Relaxed structures: I-43m Ca4Al6O13(100) on Imma Zn2SnO4(001) [spinel (100)]

1 cell of Ca4Al6O13(100) on 2 of Zn2SnO4(001), with [001] along [110]; the film is strained by +0.4% and −3.6% in the plane and +1.7% along its normal. The learned potential PET-MAD placed the film on the substrate, for up to three pairs of terminations. DFT then relaxed up to 6 Å on each side of the interface, with the rest of the substrate held and the rest of the film rigid, and the same atoms of each slab alone.

The interface (30 Al, 20 Ca, 161 O, 24 Sn and 48 Zn atoms), relaxed in r2SCAN+rVV10:
283
Lattice="5.9844 6.236 0 -5.9844 6.236 0 0 0 61.44" pbc="T T F"
Zn -3.006 4.676 6.808
Zn 2.978 4.676 6.808
O -0.004 0.123 7.057
O -0.002 2.992 7.058
O -0.004 6.359 7.057
O -0.002 9.228 7.058
Zn -1.316 1.558 7.193
Zn 1.309 1.557 7.199
O -2.995 6.438 7.247
O 2.989 6.438 7.247
Zn -1.316 7.794 7.193
Zn 1.309 7.793 7.199
O -2.995 9.149 7.245
O 2.989 9.149 7.245
Zn -0.003 4.676 7.923
Zn -0.003 10.912 7.923
O -4.354 4.675 9.282
O -1.631 4.677 9.285
O 1.63 4.675 9.282
O 4.353 4.677 9.285
Sn -2.993 6.254 9.357
Sn 2.992 6.254 9.357
O -4.377 7.794 9.358
O -1.608 7.794 9.359
O 1.607 7.794 9.358
O 4.376 7.794 9.359
Sn -2.992 9.334 9.356
Sn 2.992 9.334 9.356
Zn 0.001 1.558 10.557
Zn 0.001 7.794 10.557
O -2.993 3.232 11.389
O 2.992 3.232 11.389
O -2.993 6.123 11.389
O 2.992 6.123 11.389
Zn -4.488 4.677 11.483
Zn -1.496 4.677 11.483
Zn 1.496 4.677 11.483
Zn 4.488 4.677 11.483
O 0 3.224 11.61
O 0 6.13 11.61
O 0 9.46 11.61
O 0 12.366 11.61
Zn -2.992 7.795 12.426
Zn 2.992 7.795 12.426
Sn 0 0 13.648
Sn 0 3.118 13.648
O -1.399 4.677 13.642
O 1.399 4.677 13.642
Sn 0 6.236 13.648
Sn 0 9.354 13.648
O -1.399 10.913 13.642
O 1.399 10.913 13.642
O -1.399 1.559 13.654
O 1.399 1.559 13.654
O -1.399 7.795 13.654
O 1.399 7.795 13.654
Zn -2.992 4.677 14.87
Zn 2.992 4.677 14.87
O 0 0.106 15.686
O 0 3.013 15.686
O 0 6.341 15.686
O 0 9.248 15.686
Zn -1.496 1.559 15.813
Zn 1.496 1.559 15.813
Zn -1.496 7.795 15.813
Zn 1.496 7.795 15.813
O -2.992 6.341 15.94
O 2.992 6.341 15.94
O -2.992 9.248 15.94
O 2.992 9.248 15.94
Zn 0 4.677 16.756
Zn 0 10.913 16.756
Sn -2.992 3.118 17.978
Sn 2.992 3.118 17.978
O -4.391 4.677 17.984
O -1.593 4.677 17.984
O 1.593 4.677 17.984
O 4.391 4.677 17.984
Sn -2.992 6.236 17.978
Sn 2.992 6.236 17.978
O -4.391 7.795 17.972
O -1.593 7.795 17.972
O 1.593 7.795 17.972
O 4.391 7.795 17.972
Zn 0 1.559 19.2
Zn 0 7.795 19.2
O -2.992 3.224 20.016
O 2.992 3.224 20.016
O -2.992 6.13 20.016
O 2.992 6.13 20.016
Zn -4.488 4.677 20.143
Zn -1.496 4.677 20.143
Zn 1.496 4.677 20.143
Zn 4.488 4.677 20.143
O 0 3.224 20.27
O 0 6.13 20.27
O 0 9.46 20.27
O 0 12.366 20.27
Zn -2.992 7.795 21.086
Zn 2.992 7.795 21.086
Sn 0 0 22.308
O -1.399 1.559 22.314
O 1.399 1.559 22.314
Sn 0 3.118 22.308
O -1.399 4.677 22.302
O 1.399 4.677 22.302
Sn 0 6.236 22.308
O -1.399 7.795 22.314
O 1.399 7.795 22.314
Sn 0 9.354 22.308
O -1.399 10.913 22.302
O 1.399 10.913 22.302
Zn -2.992 4.677 23.53
Zn 2.992 4.677 23.53
O 0 0.106 24.346
O 0 3.013 24.346
O 0 6.341 24.346
O 0 9.248 24.346
Zn -1.496 1.559 24.473
Zn 1.496 1.559 24.473
Zn -1.496 7.795 24.473
Zn 1.496 7.795 24.473
O -2.992 6.341 24.599
O 2.992 6.341 24.599
O -2.992 9.248 24.599
O 2.992 9.248 24.599
Zn 0 4.677 25.416
Zn 0 10.913 25.416
O 1.607 4.677 26.612
O 4.38 4.663 26.613
Sn -2.99 6.22 26.641
Sn 3.007 6.244 26.604
O -4.381 7.78 26.602
O -1.593 7.778 26.629
O 4.385 7.825 26.611
Sn -2.99 9.335 26.627
Sn -2.994 3.124 26.665
O -4.396 4.662 26.654
O -1.584 4.664 26.667
O 1.601 7.812 26.652
Zn 0.01 1.635 27.803
Zn -0.021 7.855 27.916
O 3.026 6.123 28.607
O 2.978 3.162 28.654
Zn 1.461 4.728 28.691
O -3.004 6.051 28.673
O -3.008 3.235 28.757
Zn -1.386 4.734 28.821
O 5.914 6.169 28.766
Zn -1.537 10.851 28.754
Zn 1.38 10.889 28.798
O 0.071 3.232 28.929
O 0.054 6.211 28.946
O -0.091 9.478 29.025
Zn -2.926 7.71 29.704
Zn 2.853 7.692 29.654
O 1.613 4.862 30.699
Sn 5.781 6.355 30.746
O -1.121 4.701 30.937
O 4.408 4.85 30.891
O -4.594 7.637 30.918
O -1.359 7.685 30.934
O -1.362 1.772 30.981
Sn 0.262 3.172 30.996
O 1.39 8.019 31.004
O 1.087 11.013 30.96
Sn 0.164 6.334 31.055
Sn -0.298 9.424 31.17
Ca -2.993 3.636 31.423
Al 2.74 4.53 32.119
O -2.226 9.416 32.636
O 1.185 3.507 32.735
O 2.865 6.022 32.937
O 0.033 6.141 33.163
Ca -3.854 7.71 33.202
O 0.307 9.573 33.233
O -2.893 4.644 33.382
Al -1.261 9.118 34.047
Al -1.522 5.742 34.064
Al 1.658 6.414 34.077
Al 1.827 9.752 34.239
O -1.834 7.476 34.523
O 0.581 1.354 34.628
O 1.894 8.047 34.749
O 1.725 5.268 35.436
O -1.503 10.203 35.38
Ca 0.343 3.343 35.533
O -1.353 4.885 35.555
O 1.669 10.676 35.676
Ca -0.105 12.095 35.653
Al 3.121 4.636 36.312
Al -2.8 4.661 36.553
Ca 1.998 7.685 37.107
Ca -1.646 7.83 37.089
O 3.603 6.044 37.232
O 2.789 3.233 37.29
O -2.648 3.184 37.462
O -2.915 6.092 37.529
O 0.154 3.231 37.806
O -5.779 6.053 37.805
Al -1.365 3.059 38.632
Al 1.677 3.103 38.638
Al -4.262 6.224 38.633
Al 4.666 6.181 38.638
O 0.179 7.76 38.633
O 4.427 7.735 39.412
O -4.073 7.785 39.414
O 1.781 4.371 39.842
O 4.562 4.915 39.844
O -1.421 4.274 39.886
O -4.209 5.011 39.891
Ca 0.13 5.888 40.022
Ca 0.225 9.632 40.024
Al -2.814 4.641 40.865
Al 3.171 4.643 40.866
Ca -3.981 7.715 41.689
Ca 4.341 7.8 41.686
O -2.491 6.062 41.818
O 2.853 9.456 41.82
O 2.954 6.057 41.871
O -2.595 9.461 41.867
O 0.205 6.053 42.272
O 0.154 9.467 42.273
O 0.178 1.524 43.101
Al -1.318 6.181 43.105
Al 1.722 6.224 43.101
Al -1.365 9.295 43.099
Al 1.677 9.339 43.106
O -1.557 7.735 43.879
O 1.912 7.785 43.881
O -1.422 4.915 44.312
O 1.781 10.607 44.31
O 1.776 5.011 44.358
O -1.421 10.51 44.354
Ca 0.225 3.396 44.492
Ca 0.13 12.124 44.489
Al -2.813 4.643 45.334
Al 3.171 4.641 45.333
Ca 2.003 7.715 46.156
Ca -1.643 7.8 46.154
O -2.595 3.225 46.335
O 2.853 3.22 46.287
O -3.03 6.057 46.339
O 3.493 6.062 46.286
O 0.154 3.231 46.741
O -5.779 6.053 46.74
Al -1.365 3.059 47.566
Al 1.677 3.103 47.573
Al -4.262 6.224 47.568
Al 4.666 6.181 47.573
O 0.179 7.76 47.568
O 4.427 7.735 48.347
O -4.073 7.785 48.349
O -1.415 4.337 48.75
O 1.805 4.331 48.825
O -4.251 4.923 48.765
O 4.583 4.986 48.831
Ca 0.162 5.876 49.013
Ca 0.125 9.623 49.086
Al -2.825 4.628 49.715
Al 3.199 4.643 49.836
Ca 4.402 7.653 50.598
Ca -3.897 7.859 50.599
O -3.048 3.197 50.707
O -2.518 6.043 50.663
O -2.31 9.465 50.741
O 2.901 5.972 50.907
O 0.198 6.135 51.306
O 0.282 9.61 51.526
O 0.206 1.986 51.704
Al -1.401 6.11 52.002
Al 1.839 9.105 51.957
Al 1.727 6.195 52.189
Al -1.311 9.315 52.188
O -1.746 7.69 52.712
O 2.173 7.749 52.886
Ca -0.141 3.361 53.328
O -1.838 5.03 53.325
O 1.541 4.959 53.418
O -1.694 10.273 53.585
Al 2.688 3.877 54.062
Ca -2.912 6.871 54.31
O 1.884 2.486 54.624

The strained slab of I-43m Ca4Al6O13(100) alone (30 Al, 20 Ca and 65 O atoms), relaxed in r2SCAN+rVV10:
115
Lattice="5.9844 6.236 0 -5.9844 6.236 0 0 0 36" pbc="T T F"
O -0.664 7.804 6.535
Al 0.513 8.953 7.005
O 0.691 10.607 7.308
Ca -2.562 7.795 7.566
O 1.692 7.925 7.68
Ca 0.314 6.16 7.874
O -1.483 1.982 8.171
O 1.55 2.829 8.248
O -1.752 10.031 8.329
Al 2.992 7.637 8.791
Al -0.216 10.957 8.759
Al 0.063 1.9 8.939
Al 2.666 4.1 9.026
O -1.494 6.421 9.136
O 2.406 5.877 9.172
O 0.103 0.132 9.425
O 0.165 9.874 10.127
O 2.8 8.551 10.327
O -0.054 2.914 10.388
Ca -1.816 4.303 10.391
Ca -1.389 8.257 10.533
O 2.836 3.469 10.642
Al 1.421 9.252 11.158
Al 1.325 3.104 11.44
Ca -5.831 6.091 11.838
Ca 2.519 6.24 11.862
O -4.259 4.457 12.101
O 0.883 7.874 12.091
O 1.438 1.609 12.325
O 1.15 4.568 12.353
O -1.669 4.474 12.648
O -1.721 7.888 12.649
Al -3.193 4.602 13.481
Al -0.153 4.645 13.476
O 4.288 6.181 13.476
Al -3.239 7.716 13.475
Al -0.197 7.76 13.481
O -3.432 6.156 14.255
O 0.037 6.206 14.257
O -0.099 3.433 14.734
O -3.296 8.931 14.73
O -0.094 9.028 14.685
O 2.687 9.573 14.687
Ca -1.65 1.817 14.867
Ca -1.745 10.546 14.865
Al 1.296 3.062 15.709
Al 1.296 9.3 15.71
Ca 0.128 6.137 16.532
Ca -3.518 6.221 16.529
O 0.978 1.641 16.663
O 1.618 4.483 16.661
O 1.514 7.882 16.71
O 1.079 10.714 16.715
O 4.263 7.888 17.116
O -1.67 10.71 17.115
Al -0.198 1.524 17.949
Al 2.791 4.602 17.949
O -1.696 6.181 17.944
Al 2.745 7.716 17.942
Al -0.153 10.881 17.944
O -5.947 6.206 18.724
O 2.553 6.156 18.722
O -0.094 2.793 19.153
O 2.687 3.337 19.155
O 2.688 8.931 19.197
O -0.099 9.668 19.201
Ca -1.745 4.31 19.333
Ca -1.65 8.053 19.335
Al 1.296 3.064 20.177
Al 1.296 9.298 20.176
Ca -5.856 6.137 20.999
Ca 2.466 6.221 20.997
O 0.978 7.877 21.13
O 1.618 10.719 21.129
O 1.514 1.646 21.178
O 1.079 4.478 21.182
O -1.669 4.474 21.583
O -1.721 7.888 21.584
Al -3.193 4.602 22.416
Al -0.153 4.645 22.411
O 4.288 6.181 22.411
Al -3.239 7.716 22.41
Al -0.197 7.76 22.416
O -3.432 6.156 23.19
O 0.037 6.206 23.192
O -0.141 3.344 23.608
O -3.29 8.994 23.593
O -0.07 8.988 23.668
O 2.708 9.643 23.674
Ca 4.235 8.045 23.929
Ca -1.712 10.533 23.856
Al 1.285 3.05 24.558
Al 1.324 9.3 24.679
Ca -3.458 6.074 25.441
Ca 0.213 6.28 25.443
O 1.592 4.464 25.506
O 1.062 1.618 25.55
O 1.799 7.887 25.584
O 1.026 10.629 25.75
O 4.308 4.556 26.149
O -1.592 1.795 26.369
O -1.669 6.644 26.547
Al -0.036 1.29 26.8
Al 2.708 4.532 26.845
Al 2.799 7.737 27.031
Al -0.148 10.852 27.032
O 2.363 6.112 27.555
O -5.686 6.17 27.729
O 2.272 3.451 28.168
Ca -2.016 8.018 28.171
O -0.334 9.616 28.261
O 2.416 8.694 28.428
Al 0.813 8.534 28.905
Ca 1.198 5.292 29.153
O 0.009 7.143 29.468

The interface (30 Al, 20 Ca, 161 O, 24 Sn and 48 Zn atoms), relaxed in r2SCAN+rVV10:
283
Lattice="5.9844 6.236 0 -5.9844 6.236 0 0 0 61.44" pbc="T T F"
O -1.321 1.557 6.916
O 1.316 1.557 6.917
O -1.34 4.676 6.851
O 1.336 4.676 6.855
O -1.321 7.793 6.916
O 1.316 7.793 6.917
O -1.34 10.912 6.851
O 1.336 10.912 6.855
Sn -0.002 3.121 7.064
Sn -0.002 6.23 7.063
Sn -0.002 9.357 7.064
Sn -0.001 12.466 7.063
Zn -2.993 4.674 8.032
Zn 2.992 4.674 8.032
O -0.005 0.104 9.07
O -0.004 3.012 9.07
O -0.005 6.34 9.07
Zn -4.465 7.793 9.063
Zn -1.53 7.794 9.059
Zn 1.52 7.793 9.063
Zn 4.455 7.794 9.059
O -0.004 9.248 9.07
O -2.996 6.318 9.185
O 2.989 6.318 9.185
O -2.996 9.268 9.186
O 2.988 9.268 9.186
Zn 0 4.676 10.097
Zn -0.001 10.912 10.097
Sn -2.992 3.117 11.236
Sn -2.993 6.235 11.236
Sn 2.992 6.235 11.236
O -4.384 7.794 11.231
O -1.602 7.793 11.232
O 1.601 7.794 11.231
O 4.383 7.793 11.232
Sn -2.992 9.353 11.236
O -4.382 4.675 11.277
O -1.604 4.677 11.276
O 1.602 4.675 11.277
O 4.38 4.677 11.276
Zn 0 1.559 12.46
Zn 0 7.795 12.46
O -2.992 3.224 13.276
O 2.992 3.224 13.276
O -2.992 6.13 13.276
O 2.992 6.13 13.276
Zn -4.488 4.677 13.403
Zn -1.496 4.677 13.403
Zn 1.496 4.677 13.403
Zn 4.488 4.677 13.403
O 0 3.224 13.53
O 0 6.13 13.53
O 0 9.46 13.53
O 0 12.366 13.53
Zn -2.992 7.795 14.346
Zn 2.992 7.795 14.346
Sn 0 0 15.568
O -1.399 1.559 15.573
O 1.399 1.559 15.573
Sn 0 3.118 15.568
O -1.399 4.677 15.562
O 1.399 4.677 15.562
Sn 0 6.236 15.568
O -1.399 7.795 15.573
O 1.399 7.795 15.573
Sn 0 9.354 15.568
O -1.399 10.913 15.562
O 1.399 10.913 15.562
Zn -2.992 4.677 16.79
Zn 2.992 4.677 16.79
O 0 0.106 17.606
O 0 3.013 17.606
O 0 6.341 17.606
O 0 9.248 17.606
Zn -1.496 1.559 17.733
Zn 1.496 1.559 17.733
Zn -1.496 7.795 17.733
Zn 1.496 7.795 17.733
O -2.992 6.341 17.86
O 2.992 6.341 17.86
O -2.992 9.248 17.86
O 2.992 9.248 17.86
Zn 0 4.677 18.676
Zn 0 10.913 18.676
Sn -2.992 3.118 19.898
Sn 2.992 3.118 19.898
O -4.391 4.677 19.903
O -1.593 4.677 19.903
O 1.593 4.677 19.903
O 4.391 4.677 19.903
Sn -2.992 6.236 19.898
Sn 2.992 6.236 19.898
O -4.391 7.795 19.892
O -1.593 7.795 19.892
O 1.593 7.795 19.892
O 4.391 7.795 19.892
Zn 0 1.559 21.119
Zn 0 7.795 21.119
O -2.992 3.224 21.936
O 2.992 3.224 21.936
O -2.992 6.13 21.936
O 2.992 6.13 21.936
Zn -4.488 4.677 22.062
Zn -1.496 4.677 22.062
Zn 1.496 4.677 22.062
Zn 4.488 4.677 22.062
O 0 3.224 22.189
O 0 6.13 22.189
O 0 9.46 22.189
O 0 12.366 22.189
Zn -2.992 7.795 23.006
Zn 2.992 7.795 23.006
Sn 0 0 24.227
O -1.399 1.559 24.233
O 1.399 1.559 24.233
Sn 0 3.118 24.227
O -1.399 4.677 24.222
O 1.399 4.677 24.222
Sn 0 6.236 24.227
O -1.399 7.795 24.233
O 1.399 7.795 24.233
Sn 0 9.354 24.227
O -1.399 10.913 24.222
O 1.399 10.913 24.222
Zn -2.992 4.677 25.449
Zn 2.992 4.677 25.449
O -0.005 0.116 26.262
O -0.002 3.015 26.261
O 0.006 6.339 26.263
O 0.002 9.24 26.263
Zn 1.512 1.579 26.385
Zn -1.516 7.797 26.378
Zn 1.505 7.781 26.36
Zn 4.468 7.806 26.358
O -3 6.344 26.506
O 2.988 6.334 26.49
O 2.966 9.255 26.501
O -2.985 9.271 26.553
Zn 0.037 4.671 27.33
Zn -0.004 10.914 27.329
O -1.619 4.692 28.483
Sn 3.033 6.187 28.521
O -4.362 7.807 28.51
O -1.593 7.763 28.52
O 1.647 7.765 28.51
O 4.322 7.808 28.475
Sn 2.935 9.393 28.529
O -4.408 4.71 28.58
O 1.612 4.683 28.611
O 4.418 4.676 28.552
Sn -3.02 6.238 28.553
Sn -2.949 9.368 28.61
Zn -0.078 1.463 29.559
Zn 0.077 7.74 29.592
Zn -1.288 4.545 30.506
O 0.07 3.157 30.579
O -2.913 3.323 30.572
O 3.037 6.092 30.576
O -3.021 6.236 30.636
O -2.85 9.306 30.64
O 0.062 9.415 30.676
Zn 1.421 4.78 30.809
O -0.187 6.166 30.84
Zn -4.559 4.889 30.933
O 0.035 0.095 30.958
Zn 4.591 4.816 31.072
Zn -1.816 7.624 31.309
Zn 3.298 7.828 31.398
Ca 1.412 2.035 31.81
Al 0.408 8.966 32.335
O 1.637 7.745 32.638
O 1.454 4.202 32.753
O 1.028 10.5 32.948
O -1.019 8.154 32.957
O 4.289 4.734 33.163
Ca 0.055 6.022 33.201
O 4.21 7.971 33.252
Al 2.716 4.511 33.922
Al 2.636 7.648 34.047
Al -0.2 10.998 34.086
Al -0.602 1.593 34.462
O -1.402 6.039 34.724
O 2.406 6.069 34.755
O 0.041 0.093 34.881
O 2.575 3.282 35.185
O 2.54 8.777 35.337
Ca -1.661 8.056 35.392
O -0.222 2.873 35.473
O -0.186 9.874 35.453
Ca -2.044 4.318 35.639
Al 1.204 9.302 36.342
Al 1.295 3.085 36.372
Ca 2.445 6.234 37.1
O -4.286 4.477 37.244
Ca -5.823 6.089 37.219
O 0.989 7.905 37.337
O 1.494 1.643 37.361
O 1.159 4.468 37.429
O -1.666 4.478 37.768
O -1.718 7.892 37.769
Al -3.19 4.605 38.601
Al -0.149 4.649 38.596
O 4.291 6.185 38.596
Al -3.236 7.72 38.595
Al -0.194 7.764 38.601
O -3.429 6.16 39.375
O 0.04 6.21 39.377
O -3.293 8.935 39.85
O -0.09 9.032 39.805
O 2.691 9.576 39.807
O -0.096 3.436 39.854
Ca -1.646 1.821 39.987
Ca -1.742 10.549 39.985
Al 1.299 3.066 40.829
Al 1.3 9.303 40.83
Ca -3.515 6.225 41.649
Ca 0.132 6.14 41.651
O 0.981 1.645 41.783
O 1.621 4.487 41.781
O 1.518 7.886 41.83
O 1.083 10.718 41.835
O 4.267 7.892 42.236
O -1.666 10.714 42.235
Al -0.194 1.528 43.069
Al 2.795 4.605 43.069
O -1.693 6.185 43.064
Al 2.748 7.72 43.062
Al -0.149 10.885 43.064
O -5.944 6.21 43.844
O 2.556 6.16 43.842
O -0.09 2.796 44.273
O 2.691 3.34 44.275
O 2.692 8.935 44.317
O -0.096 9.672 44.321
Ca -1.742 4.313 44.453
Ca -1.646 8.057 44.455
Al 1.3 3.067 45.297
Al 1.299 9.302 45.296
Ca -5.853 6.14 46.119
Ca 2.47 6.225 46.117
O 1.621 10.723 46.249
O 1.517 1.65 46.298
O 1.083 4.482 46.302
O 0.981 7.88 46.25
O -1.666 4.478 46.703
O -1.718 7.892 46.704
Al -3.19 4.605 47.536
Al -0.149 4.649 47.531
O 4.291 6.185 47.531
Al -3.236 7.72 47.53
Al -0.194 7.764 47.536
O -3.429 6.16 48.31
O 0.04 6.21 48.312
O -0.138 3.348 48.728
O -3.287 8.998 48.713
O -3.273 3.411 48.794
O -0.066 8.992 48.788
Ca 4.238 8.048 49.049
Ca -1.709 10.537 48.976
Al 1.288 3.053 49.678
Al 1.327 9.304 49.799
O 1.595 4.468 50.626
Ca -3.454 6.078 50.561
Ca 0.216 6.284 50.563
O 1.065 1.621 50.67
O 1.803 7.89 50.704
O 1.029 10.633 50.87
O 4.311 4.559 51.269
O -1.589 1.799 51.489
O -1.665 6.647 51.667
Al -0.032 1.294 51.92
Al 2.712 4.535 51.965
Al 2.802 7.74 52.151
Al -0.144 10.856 52.152
O 2.367 6.115 52.675
O -5.683 6.173 52.849
O 2.275 3.455 53.288
Ca -2.013 8.022 53.291
O -0.331 9.62 53.381
O 2.419 8.698 53.548
Al 0.816 8.538 54.025
Ca 1.201 5.296 54.273
O 0.012 7.147 54.588
